Relaxed structures from a DFT study of interstitial O in amorphous In-Ga oxide (In:Ga = 2:1)

They can include metastable forms and reference structures, such as a clean host or a free molecule. Learned potentials proposed many of the starting structures, and made any amorphous part.

A periodic cell (Ga24In48O109), relaxed in r2SCAN:
181
Lattice="13.2815 0 0 0 13.2815 0 0 0 13.2815" pbc="T T T"
O 10.098 8.413 0.114
O 3.274 0.615 0.17
In 8.579 1.461 0.199
O 5.436 3.922 0.246
O 8.282 4.954 0.181
O 12.766 9.169 0.157
In 0.168 11.131 0.25
Ga 7.069 11.986 0.157
Ga 1.738 1.671 0.269
In 10.002 6.228 0.298
O 8.824 12.652 0.311
In 12.017 0.759 0.44
In 3.654 11.964 0.381
In 4.937 1.864 0.532
In 3.291 4.891 0.593
O 6.958 7.74 0.602
In 3.317 8.651 0.55
O 0.047 2.391 0.742
Ga 12.665 4.152 0.659
O 4.409 6.69 0.72
O 2.184 10.634 0.903
O 10.423 1.747 1.219
O 2.871 2.906 1.222
O 5.512 12.076 1.195
Ga 6.997 4.312 1.312
O 12.223 6.76 1.405
In 8.532 8.759 1.538
O 7.48 2.534 1.626
O 11.713 12.284 1.565
O 7.695 10.724 1.691
O 4.687 9.272 1.946
In 11.787 8.761 1.96
In 9.566 11.833 2.157
O 11.926 4.227 2.349
O 9.646 6.865 2.298
O 2.085 8.088 2.282
In 5.603 7.385 2.379
O 2.594 5.125 2.517
O 13.21 10.409 2.542
O 5.066 1.45 2.576
O 6.61 5.492 2.678
O 10.083 9.757 2.69
In 5.818 10.782 2.817
In 10.74 2.638 3.037
In 1.994 10.086 2.955
O 8.866 0.244 3.228
In 7.029 1.213 3.205
Ga 2.719 3.291 3.151
O 9.071 4.013 3.195
Ga 12.404 11.913 3.326
O 2.311 1.331 3.41
In 11.551 5.998 3.359
Ga 2.608 6.723 3.397
O 7.251 8.283 3.394
O 3.6 11.428 3.6
In 3.988 0.165 3.774
In 8.249 6.371 3.765
O 4.349 6.95 4.02
O 11.939 7.991 3.997
O 6.216 12.646 4.011
O 12.268 1.582 4.07
O 9.782 4.895 4.228
O 10.752 11.749 4.158
O 1.208 3.407 4.262
O 4.194 3.696 4.312
O 0.504 12.549 4.348
Ga 0.813 1.445 4.46
O 1.383 6.518 4.753
O 5.814 10.123 4.82
O 6.903 2.391 4.914
In 10.582 9.544 4.875
O 1.895 9.724 4.995
In 9.686 0.057 5.119
O 10.006 2.23 5.088
In 5.109 5.433 5.231
Ga 7.351 8.951 5.196
Ga 0.847 4.816 5.341
O 12.311 5.236 5.278
O 9.043 7.852 5.287
Ga 5.123 2.519 5.394
In 8.475 3.634 5.517
O 7.243 5.454 5.497
In 0.286 8.178 5.526
O 8.228 10.623 5.516
O 12.645 10.073 5.608
Ga 6.721 11.814 5.571
O 4.429 0.88 5.701
In 3.783 10.651 5.661
Ga 0.766 11.221 5.678
Ga 11.82 1.898 5.929
O 0.437 1.516 6.306
O 11.146 0.295 6.547
O 2.217 11.929 6.595
O 8.148 12.888 6.569
O 3.847 6.025 6.797
O 6.807 8.184 6.818
O 5.098 3.655 6.855
Ga 11.51 5.679 6.877
O 11.93 7.534 6.881
O 10.343 10.047 6.931
O 5.373 11.702 6.887
O 9.761 5.072 6.98
O 4.133 9.15 6.959
O 1.315 4.436 7.076
In 8.327 6.715 7.096
O 11.676 3.232 7.267
Ga 8.916 11.125 7.32
Ga 3.237 7.649 7.376
O 1.427 7.901 7.358
O 8.341 2.847 7.551
In 1.276 0.198 7.746
In 4.711 0.211 7.745
In 3.268 4.302 7.9
Ga 10.999 8.745 7.989
O 2.985 1.317 8.125
In 5.859 9.611 8.079
O 13.099 11.941 8.11
Ga 10.008 3.469 8.16
In 8.358 0.766 8.412
In 0.119 3.362 8.508
In 6.506 3.592 8.483
O 7.659 10.576 8.532
In 11.509 13.255 8.545
O 6.249 1.407 8.555
O 12.263 5.535 8.603
O 7.291 5.615 8.593
O 9.633 7.637 8.551
O 9.73 12.183 8.729
In 0.155 7.252 8.853
O 10.248 1.652 9.027
O 3.99 7.542 9.102
O 13.228 1.219 9.221
O 12.353 9.058 9.225
O 2.075 3.436 9.44
O 4.759 4.535 9.423
In 5.692 6.511 9.518
O 4.875 10.465 9.651
In 0.308 10.764 9.732
O 9.947 4.169 9.872
O 4.374 13.121 9.946
O 2.179 9.984 10
O 6.646 8.396 10.107
In 2.989 1.535 10.224
O 1.483 6.418 10.175
O 7.881 0.046 10.328
In 8.64 7.963 10.34
Ga 3.384 11.485 10.309
O 1.702 12.686 10.294
In 8.434 11.357 10.353
O 6.778 3.269 10.628
O 12.694 3.778 10.553
In 11.364 5.531 10.659
In 2.785 8.055 10.668
O 9.655 9.725 10.738
In 6.145 1.04 10.787
In 10.955 2.463 10.894
Ga 0.399 0.54 11.134
In 1.445 4.474 11.159
O 12.23 7.294 11.347
Ga 5.558 9.887 11.259
Ga 5.068 4.084 11.35
In 8.305 4.442 11.423
O 9.392 6.337 11.379
O 4.518 2.25 11.471
O 6.159 5.769 11.477
O 12.562 10.996 11.527
O 11.88 0.755 11.603
O 1.513 2.003 11.677
O 3.4 4.852 11.835
In 11.373 9.216 11.784
O 9.197 2.561 11.911
O 7.002 10.865 11.92
O 4.665 8.385 11.969
O 4.042 10.954 11.973
O 1.948 7.978 12.521
Ga 5.763 7.042 12.721
O 11.321 4.76 12.765
O 6.538 0.673 12.867
In 0.198 7.101 13.058
O 0.642 13.163 13.125
O 0.881 5.057 13.166

A periodic cell (Ga24In48O109), relaxed in HSE06:
181
Lattice="13.2815 0 0 0 13.2815 0 0 0 13.2815" pbc="T T T"
O 10.055 8.388 0.095
O 3.274 0.62 0.204
In 8.597 1.458 0.211
O 8.273 4.933 0.161
O 12.732 9.183 0.172
In 0.176 11.121 0.24
Ga 7.068 11.985 0.15
Ga 1.743 1.687 0.262
O 5.43 3.896 0.269
In 9.957 6.234 0.283
O 8.811 12.659 0.332
In 12.026 0.755 0.439
In 3.65 11.97 0.362
In 4.954 1.842 0.536
Ga 12.663 4.166 0.648
In 3.34 4.869 0.607
O 6.966 7.734 0.603
In 3.317 8.632 0.576
O 0.041 2.395 0.714
O 4.416 6.689 0.721
O 2.194 10.64 0.903
O 10.436 1.716 1.249
O 2.86 2.908 1.239
O 5.505 12.046 1.173
Ga 7.004 4.294 1.311
O 12.277 6.793 1.446
In 8.534 8.761 1.541
O 7.481 2.512 1.619
O 11.709 12.285 1.565
O 7.7 10.718 1.696
O 4.708 9.26 1.94
In 11.816 8.766 1.991
In 9.562 11.83 2.161
O 11.944 4.238 2.345
O 9.654 6.855 2.289
O 2.116 8.107 2.31
In 5.619 7.378 2.376
O 2.61 5.13 2.51
O 13.227 10.412 2.542
O 5.079 1.422 2.569
O 6.645 5.498 2.657
O 10.099 9.754 2.679
In 5.815 10.782 2.81
In 10.775 2.649 3.036
In 2.006 10.102 2.953
O 8.844 0.211 3.247
In 7.033 1.208 3.212
Ga 2.729 3.303 3.164
O 9.122 4.015 3.195
In 11.553 6.002 3.35
Ga 12.4 11.909 3.314
Ga 2.619 6.72 3.402
O 7.256 8.278 3.393
O 2.332 1.348 3.455
O 3.595 11.44 3.619
In 3.997 0.17 3.786
In 8.257 6.383 3.762
O 4.368 6.923 4.008
O 11.931 7.99 4.016
O 6.21 12.642 4.007
O 12.289 1.626 4.09
O 9.77 4.898 4.209
O 10.753 11.746 4.155
O 1.235 3.426 4.289
O 4.218 3.708 4.309
O 0.49 12.55 4.336
Ga 0.828 1.474 4.484
O 1.388 6.527 4.754
O 5.807 10.125 4.808
O 6.911 2.406 4.899
In 10.593 9.542 4.872
O 1.901 9.731 4.985
In 9.691 0.058 5.116
O 10.008 2.229 5.079
In 5.113 5.437 5.247
Ga 7.346 8.955 5.193
O 12.314 5.244 5.278
O 9.031 7.853 5.284
Ga 5.137 2.532 5.393
Ga 0.847 4.833 5.356
In 8.483 3.635 5.514
O 7.243 5.449 5.484
In 0.291 8.181 5.53
O 8.209 10.626 5.526
O 12.656 10.067 5.609
Ga 0.774 11.22 5.644
Ga 6.711 11.812 5.565
O 4.453 0.894 5.701
In 3.779 10.649 5.67
Ga 11.822 1.903 5.937
O 0.435 1.504 6.32
O 11.143 0.302 6.54
O 2.195 11.921 6.598
O 8.157 12.89 6.563
O 3.849 6.028 6.803
O 6.805 8.194 6.814
O 5.088 3.655 6.862
Ga 11.508 5.676 6.878
O 11.935 7.526 6.874
O 10.336 10.035 6.916
O 5.361 11.718 6.876
O 9.759 5.076 6.983
O 4.135 9.154 6.972
O 1.313 4.436 7.09
In 8.313 6.718 7.086
O 11.677 3.233 7.278
Ga 8.914 11.121 7.312
Ga 3.244 7.651 7.395
O 1.433 7.883 7.351
O 8.339 2.855 7.548
In 4.711 0.228 7.739
In 1.262 0.182 7.758
In 3.266 4.314 7.905
Ga 10.999 8.734 7.972
O 2.968 1.292 8.132
In 5.864 9.615 8.077
Ga 10.004 3.473 8.157
O 13.084 11.95 8.161
In 8.349 0.764 8.396
O 6.25 1.417 8.547
In 0.12 3.355 8.518
In 6.502 3.598 8.48
O 9.61 7.655 8.531
O 7.654 10.579 8.523
In 11.496 13.252 8.531
O 12.251 5.548 8.613
O 7.252 5.622 8.558
O 9.727 12.174 8.72
In 0.159 7.242 8.834
O 10.235 1.64 9.015
O 3.964 7.515 9.13
O 13.214 1.226 9.218
O 12.362 9.036 9.197
O 2.073 3.45 9.444
O 4.756 4.533 9.42
In 5.686 6.512 9.53
O 4.863 10.446 9.644
In 0.286 10.738 9.739
O 9.963 4.15 9.877
O 4.379 13.122 9.923
O 2.165 9.991 10.006
O 6.651 8.38 10.108
In 2.991 1.534 10.216
O 1.453 6.452 10.206
O 7.862 0.031 10.293
In 8.642 7.959 10.329
In 8.426 11.35 10.334
Ga 3.378 11.494 10.29
O 1.707 12.695 10.289
O 6.787 3.282 10.62
O 12.691 3.782 10.555
In 11.364 5.526 10.676
In 2.771 8.078 10.686
O 9.637 9.721 10.749
In 6.146 1.032 10.776
In 10.963 2.439 10.866
Ga 0.407 0.536 11.133
In 1.445 4.499 11.155
Ga 5.06 4.08 11.334
O 9.368 6.317 11.35
Ga 5.544 9.906 11.262
O 4.531 2.241 11.444
In 8.329 4.407 11.423
O 12.188 7.302 11.374
O 6.114 5.774 11.483
O 12.558 10.962 11.529
O 11.893 0.76 11.609
O 1.528 1.983 11.671
In 11.339 9.214 11.815
O 9.233 2.544 11.926
O 3.388 4.811 11.857
O 6.998 10.877 11.905
O 4.043 10.99 11.95
O 4.66 8.41 11.984
O 1.94 7.996 12.54
Ga 5.762 7.061 12.72
O 11.306 4.8 12.784
O 6.54 0.672 12.852
O 0.853 5.073 13.14
In 0.182 7.112 13.052
O 0.635 13.146 13.123

A periodic cell (Ga24In48O109, charge -1, net moment 1 μB), relaxed in r2SCAN:
181
Lattice="13.2815 0 0 0 13.2815 0 0 0 13.2815" pbc="T T T"
O 12.764 9.139 0.05
O 0.704 13.103 0.007
O 10.096 8.478 0.115
In 8.608 1.452 0.229
O 5.67 3.83 0.153
O 8.421 4.91 0.209
Ga 7.018 12.008 0.201
O 3.24 0.697 0.325
Ga 1.799 1.851 0.33
In 10.044 6.284 0.274
In 0.065 11.107 0.303
O 8.769 12.646 0.27
In 4.916 1.916 0.528
In 3.036 5.152 0.549
In 3.523 12.022 0.463
Ga 12.61 4.203 0.623
O 7.024 7.642 0.582
O 0.105 2.504 0.744
O 4.419 6.715 0.744
In 12.123 0.782 0.759
In 3.24 8.725 0.781
O 2.132 10.648 1.038
O 2.967 3.11 1.174
O 5.435 12.101 1.2
O 10.418 1.762 1.262
Ga 7.088 4.298 1.298
O 12.193 6.765 1.3
O 11.575 12.091 1.308
In 8.494 8.761 1.55
O 7.649 10.725 1.677
O 7.866 2.66 1.879
In 11.742 8.742 1.902
O 4.863 9.229 1.885
In 9.588 11.769 2.07
O 11.672 4.315 2.184
O 9.656 6.896 2.285
In 5.656 7.319 2.388
O 2.644 5.301 2.545
O 2.118 8.275 2.541
O 13.074 10.389 2.468
O 5.13 1.522 2.576
O 6.69 5.446 2.675
O 10.042 9.726 2.718
O 12.951 0.538 2.847
In 5.772 10.807 2.837
In 10.302 2.899 2.958
Ga 2.832 3.438 3.105
O 8.795 0.094 3.176
In 7.057 1.209 3.236
In 1.783 10.311 3.207
O 2.404 1.48 3.327
Ga 12.477 12.011 3.31
In 11.433 5.983 3.364
O 7.277 8.249 3.411
Ga 2.67 6.845 3.529
O 3.617 11.443 3.643
In 3.982 0.206 3.755
In 8.3 6.348 3.793
O 12.11 2.224 3.979
O 1.191 3.564 4.016
O 9.603 4.683 3.986
O 11.961 7.952 3.961
O 6.173 12.672 4.035
Ga 0.709 1.691 4.054
O 4.436 6.996 4.091
O 10.834 11.756 4.135
O 4.2 3.799 4.35
O 0.737 11.99 4.372
O 5.808 10.116 4.835
O 6.897 2.462 4.892
O 1.469 6.497 4.873
In 10.643 9.544 4.85
O 9.792 2.152 4.968
In 9.64 13.274 5.053
O 12.31 5.245 5.243
Ga 7.375 8.961 5.19
O 1.931 9.614 5.208
Ga 0.843 4.795 5.296
O 9.075 7.842 5.294
Ga 5.127 2.564 5.367
In 5.121 5.498 5.351
O 7.236 5.51 5.543
O 8.215 10.655 5.499
In 8.471 3.699 5.55
In 0.286 8.078 5.583
Ga 6.691 11.809 5.578
O 4.411 0.935 5.682
In 3.799 10.607 5.725
Ga 11.764 1.978 5.812
O 12.621 9.908 5.789
O 0.384 1.46 5.89
Ga 0.746 11.07 5.994
O 11.138 0.36 6.418
O 8.14 12.899 6.569
O 2.311 11.906 6.729
O 6.843 8.228 6.827
O 5.121 3.672 6.854
Ga 11.5 5.634 6.861
O 3.841 6.029 6.913
O 11.896 7.477 6.901
O 10.289 10.051 6.904
O 5.37 11.718 6.906
O 1.335 4.265 6.982
O 9.737 5.069 6.979
In 8.325 6.74 7.116
O 4.152 9.12 7.074
O 11.625 3.271 7.172
Ga 8.895 11.149 7.316
In 1.297 0.365 7.422
Ga 3.195 7.652 7.496
O 1.383 7.84 7.475
O 8.334 2.834 7.563
In 4.673 0.23 7.722
In 3.269 4.212 7.885
Ga 10.995 8.76 7.935
O 13.183 11.929 7.892
O 2.985 1.447 8.054
Ga 10 3.439 8.167
In 5.885 9.583 8.173
In 8.361 0.767 8.408
In 11.56 13.278 8.393
In 0.071 3.391 8.485
In 6.503 3.585 8.505
O 6.232 1.401 8.566
O 12.303 5.496 8.583
O 7.26 5.611 8.584
O 9.65 7.643 8.561
O 7.646 10.642 8.555
O 9.77 12.214 8.701
O 13.233 1.275 8.839
O 10.284 1.646 9.02
In 0.081 7.295 8.975
O 3.887 7.478 9.234
O 12.321 9.152 9.181
O 2.03 3.475 9.443
O 4.742 4.481 9.444
In 5.637 6.473 9.52
O 4.826 10.485 9.697
In 0.292 10.859 9.66
O 9.931 4.136 9.871
O 4.272 13.144 9.885
O 6.615 8.355 10
O 2.118 9.992 10.076
In 2.908 1.55 10.176
O 7.867 0.073 10.33
In 8.597 7.953 10.318
Ga 3.313 11.519 10.3
O 1.354 6.499 10.39
In 8.42 11.395 10.377
O 1.606 12.69 10.353
O 12.682 3.752 10.539
O 6.788 3.275 10.644
In 11.318 5.513 10.607
In 6.134 1.075 10.8
In 2.768 8.099 10.813
O 9.577 9.736 10.751
In 10.995 2.399 10.927
In 1.419 4.469 11.153
O 12.131 7.347 11.212
O 4.479 2.232 11.448
Ga 5.082 4.075 11.41
O 9.358 6.339 11.363
Ga 5.441 10.035 11.362
Ga 0.46 0.372 11.475
In 8.327 4.415 11.455
O 6.109 5.804 11.497
O 12.556 11.058 11.474
O 1.521 1.964 11.716
In 11.335 9.299 11.732
O 11.98 0.801 11.763
O 9.214 2.525 11.909
O 3.385 4.819 11.854
O 6.945 10.929 11.931
O 4.651 8.491 12.03
O 3.955 11.106 12.002
O 11.334 4.809 12.671
Ga 5.727 7.109 12.722
O 2.047 7.8 12.717
O 6.546 0.758 12.917
In 0.126 7.118 12.902
O 0.855 5.093 13.153

A periodic cell (Ga24In48O109, charge -1, net moment 1 μB), relaxed in HSE06:
181
Lattice="13.2815 0 0 0 13.2815 0 0 0 13.2815" pbc="T T T"
O 0.682 13.085 0.01
O 5.622 3.831 0.148
O 10.059 8.457 0.117
O 12.714 9.15 0.068
O 8.4 4.906 0.181
Ga 7.017 12.032 0.194
O 3.24 0.711 0.336
In 8.632 1.469 0.252
Ga 1.81 1.877 0.317
In 10.011 6.29 0.265
In 0.047 11.101 0.299
O 8.76 12.676 0.314
In 4.941 1.895 0.538
In 3.51 12.04 0.451
Ga 12.635 4.236 0.628
In 3.067 5.116 0.561
O 7.006 7.658 0.581
In 12.12 0.808 0.749
O 0.105 2.517 0.699
O 4.397 6.726 0.73
In 3.239 8.721 0.765
O 2.138 10.658 1.022
O 2.962 3.1 1.201
O 5.423 12.074 1.174
O 10.425 1.778 1.329
Ga 7.065 4.294 1.269
O 12.215 6.791 1.337
O 11.573 12.131 1.355
In 8.479 8.768 1.554
O 7.647 10.728 1.677
O 7.759 2.623 1.808
In 11.728 8.747 1.916
O 4.848 9.226 1.885
In 9.57 11.781 2.093
O 11.779 4.323 2.236
O 9.661 6.884 2.28
In 5.652 7.323 2.376
O 13.073 10.381 2.442
O 2.634 5.288 2.542
O 2.123 8.269 2.512
O 5.134 1.483 2.571
O 6.701 5.459 2.635
O 10.036 9.737 2.714
O 12.988 0.57 2.847
In 5.76 10.809 2.822
In 10.445 2.909 3.027
Ga 2.838 3.434 3.131
O 8.778 0.081 3.213
In 7.058 1.212 3.24
In 1.795 10.309 3.159
Ga 12.463 12.013 3.264
O 2.428 1.482 3.382
In 11.441 6.005 3.362
O 7.275 8.234 3.4
Ga 2.661 6.841 3.508
O 3.615 11.452 3.653
In 3.999 0.204 3.78
In 8.3 6.335 3.774
O 12.159 2.159 4.048
O 9.616 4.677 3.97
O 11.941 7.973 3.976
O 6.171 12.665 4.026
Ga 0.753 1.683 4.132
O 1.229 3.553 4.089
O 4.43 6.97 4.063
O 10.843 11.765 4.141
O 4.239 3.804 4.336
O 0.743 11.976 4.293
O 1.451 6.511 4.848
In 10.647 9.557 4.847
O 5.803 10.114 4.814
O 6.909 2.469 4.884
O 9.816 2.158 4.975
In 9.654 0.011 5.063
O 1.947 9.604 5.149
Ga 7.366 8.952 5.18
Ga 0.837 4.817 5.316
O 12.308 5.263 5.251
In 5.124 5.502 5.342
O 9.058 7.828 5.281
Ga 5.145 2.577 5.373
In 8.489 3.693 5.538
O 7.235 5.492 5.514
O 8.194 10.644 5.508
In 0.284 8.082 5.579
Ga 6.681 11.802 5.568
O 4.436 0.951 5.689
In 3.803 10.604 5.718
O 12.641 9.916 5.8
Ga 11.808 1.944 5.869
Ga 0.784 11.043 5.889
O 0.409 1.409 5.954
O 11.122 0.354 6.455
O 8.147 12.893 6.562
O 2.246 11.869 6.722
O 6.829 8.215 6.808
O 5.102 3.673 6.864
Ga 11.497 5.635 6.87
O 3.844 6.039 6.893
O 11.913 7.474 6.901
O 10.285 10.041 6.887
O 5.341 11.744 6.874
O 1.331 4.3 7.007
O 9.738 5.063 6.977
In 8.31 6.732 7.093
O 4.156 9.133 7.076
O 11.635 3.266 7.195
Ga 8.886 11.139 7.304
O 1.398 7.835 7.45
In 1.25 0.299 7.516
Ga 3.208 7.659 7.491
O 8.336 2.834 7.559
In 4.673 0.246 7.721
In 3.269 4.255 7.894
Ga 10.999 8.754 7.92
O 13.122 11.954 8.022
O 2.946 1.376 8.079
Ga 9.999 3.434 8.167
In 5.886 9.543 8.191
In 8.346 0.759 8.393
In 11.525 13.272 8.43
In 0.084 3.393 8.5
In 6.5 3.585 8.501
O 7.238 5.6 8.542
O 9.635 7.651 8.522
O 7.629 10.628 8.532
O 6.229 1.412 8.561
O 12.295 5.507 8.595
O 9.741 12.196 8.701
O 13.191 1.303 8.872
In 0.093 7.287 8.935
O 10.257 1.633 9.029
O 3.898 7.471 9.226
O 12.323 9.114 9.175
O 2.045 3.487 9.445
O 4.747 4.481 9.444
In 5.645 6.457 9.523
O 4.829 10.474 9.703
In 0.268 10.829 9.7
O 9.972 4.121 9.878
O 4.279 13.142 9.878
O 6.641 8.309 9.95
O 2.117 10.004 10.049
In 2.924 1.559 10.177
O 7.839 0.047 10.296
O 1.371 6.526 10.349
In 8.61 7.931 10.287
In 8.397 11.373 10.344
Ga 3.304 11.53 10.28
O 1.602 12.682 10.363
O 6.807 3.291 10.642
O 12.702 3.775 10.557
In 11.341 5.512 10.635
In 6.138 1.072 10.792
In 2.773 8.128 10.785
O 9.553 9.718 10.76
In 11.024 2.385 10.9
In 1.433 4.526 11.133
O 9.358 6.321 11.336
O 12.13 7.34 11.259
O 4.499 2.231 11.422
Ga 5.086 4.076 11.416
In 8.372 4.378 11.446
Ga 5.413 10.088 11.389
Ga 0.475 0.374 11.484
O 6.067 5.818 11.5
O 12.525 11.021 11.493
O 1.543 1.942 11.71
O 11.993 0.809 11.77
In 11.302 9.274 11.751
O 9.27 2.512 11.931
O 3.375 4.795 11.867
O 6.942 10.949 11.927
O 4.656 8.518 12.021
O 3.933 11.14 11.989
O 11.332 4.843 12.71
Ga 5.714 7.129 12.717
O 2.013 7.899 12.672
O 6.544 0.748 12.896
In 0.13 7.15 12.94
O 0.869 5.128 13.143

A periodic cell (Ga24In48O109, charge -2), relaxed in r2SCAN:
181
Lattice="13.2815 0 0 0 13.2815 0 0 0 13.2815" pbc="T T T"
O 10.109 8.476 0.134
O 12.787 9.147 0.093
O 8.744 12.626 0.142
In 8.594 1.431 0.229
O 5.594 3.866 0.172
O 8.396 4.927 0.212
Ga 7.002 11.986 0.16
O 3.276 0.692 0.292
Ga 1.781 1.787 0.327
In 10.045 6.284 0.294
In 0.086 11.125 0.313
In 3.53 12.012 0.419
In 4.951 1.9 0.582
Ga 12.626 4.184 0.622
In 3.119 5.084 0.567
O 7.027 7.638 0.596
O 0.08 2.472 0.729
In 12.112 0.712 0.772
O 4.423 6.719 0.758
In 3.257 8.724 0.782
O 2.152 10.649 1.049
O 11.492 11.984 1.003
O 2.933 3.063 1.18
O 5.436 12.095 1.174
O 10.392 1.678 1.31
Ga 7.062 4.293 1.293
O 12.202 6.791 1.351
In 8.509 8.745 1.569
O 7.643 10.687 1.596
O 7.762 2.62 1.805
In 11.765 8.784 1.931
O 4.862 9.24 1.917
In 9.618 11.733 1.914
O 11.676 4.32 2.174
O 9.654 6.886 2.299
In 5.67 7.332 2.4
O 2.615 5.274 2.53
O 2.112 8.261 2.53
O 13.097 10.462 2.496
O 5.177 1.516 2.614
O 13.034 0.378 2.699
O 6.691 5.438 2.685
O 10.053 9.753 2.734
In 5.806 10.844 2.827
In 10.366 2.891 2.984
Ga 2.721 3.396 3.106
O 8.687 13.089 3.14
In 1.823 10.301 3.221
O 2.338 1.475 3.334
In 7.161 1.267 3.362
In 11.439 5.99 3.376
O 7.3 8.237 3.42
Ga 12.616 12.037 3.447
Ga 2.667 6.82 3.509
O 3.643 11.446 3.649
In 3.962 0.228 3.73
In 8.309 6.334 3.814
Ga 0.521 1.638 3.911
O 1.035 3.54 3.924
O 9.635 4.692 4.045
O 11.967 7.98 3.974
O 4.431 6.968 4.075
O 6.151 12.713 4.072
O 11.943 2.248 4.207
O 10.97 11.756 4.226
O 4.005 3.81 4.43
O 9.183 2.009 4.506
O 0.852 11.969 4.494
O 5.851 10.123 4.817
In 9.701 0.004 4.944
O 6.674 2.593 4.906
O 1.483 6.457 4.862
In 10.683 9.585 4.866
Ga 7.408 8.959 5.195
O 1.989 9.567 5.211
Ga 0.824 4.753 5.258
O 12.326 5.317 5.259
In 5.099 5.465 5.34
O 9.093 7.835 5.308
Ga 4.939 2.555 5.41
In 8.383 3.671 5.506
O 8.25 10.64 5.507
O 7.214 5.521 5.555
In 0.296 8.026 5.587
Ga 6.742 11.823 5.561
O 4.294 0.895 5.707
In 3.848 10.614 5.711
O 0.462 1.363 5.833
O 12.681 9.869 5.848
Ga 11.992 2.004 5.981
Ga 0.826 10.993 6.064
O 10.934 0.607 6.495
O 8.186 12.895 6.536
O 6.872 8.241 6.839
O 5.044 3.674 6.89
Ga 11.507 5.626 6.886
O 3.849 6.062 6.911
O 11.904 7.471 6.929
O 10.329 10.076 6.915
O 5.428 11.71 6.909
O 2.365 11.815 6.862
O 1.323 4.237 6.954
O 9.739 5.078 7.002
In 8.339 6.739 7.125
O 4.199 9.125 7.055
O 11.652 3.356 7.219
Ga 8.922 11.168 7.31
In 1.343 0.331 7.415
O 8.341 2.844 7.523
Ga 3.218 7.685 7.495
O 1.402 7.839 7.479
In 4.681 0.206 7.731
In 3.245 4.284 7.905
Ga 11.007 8.765 7.94
O 13.161 11.955 7.884
O 2.993 1.427 8.082
In 5.924 9.623 8.146
Ga 9.985 3.468 8.18
In 11.554 0.031 8.392
In 8.38 0.777 8.36
O 6.239 1.41 8.538
In 0.088 3.443 8.537
In 6.483 3.59 8.49
O 12.317 5.522 8.622
O 7.258 5.611 8.582
O 9.648 7.671 8.577
O 7.696 10.646 8.57
O 13.229 1.315 8.743
O 9.794 12.23 8.704
O 10.276 1.687 9.042
In 0.097 7.316 8.989
O 3.905 7.499 9.234
O 12.331 9.158 9.187
O 2.04 3.505 9.456
O 4.746 4.518 9.454
In 5.657 6.498 9.53
In 0.3 10.869 9.641
O 4.829 10.475 9.666
O 9.931 4.167 9.888
O 4.296 13.133 9.893
O 6.629 8.385 10.031
O 2.125 9.992 10.038
In 2.919 1.548 10.18
O 7.877 0.1 10.289
In 8.62 7.999 10.345
Ga 3.325 11.507 10.275
O 1.612 12.71 10.31
O 1.384 6.493 10.372
In 8.456 11.433 10.392
O 6.797 3.285 10.631
O 12.686 3.764 10.577
In 11.327 5.539 10.634
In 6.139 1.083 10.785
In 2.77 8.105 10.81
O 9.609 9.771 10.786
In 10.99 2.413 10.947
In 1.43 4.48 11.185
O 12.163 7.362 11.25
Ga 5.462 9.99 11.312
O 4.485 2.251 11.416
Ga 5.08 4.081 11.396
O 9.365 6.366 11.379
Ga 0.464 0.372 11.453
In 8.326 4.435 11.455
O 6.131 5.804 11.501
O 12.613 11.042 11.469
O 11.984 0.79 11.715
O 1.523 1.969 11.704
In 11.364 9.321 11.774
O 9.223 2.554 11.945
O 3.396 4.85 11.851
O 6.935 10.928 11.881
O 4.662 8.47 12.027
O 3.952 11.06 11.974
O 11.34 4.828 12.69
Ga 5.736 7.098 12.735
O 2.038 7.852 12.707
O 6.524 0.76 12.883
In 0.143 7.123 12.96
O 0.868 5.094 13.175
O 0.75 13.114 13.244
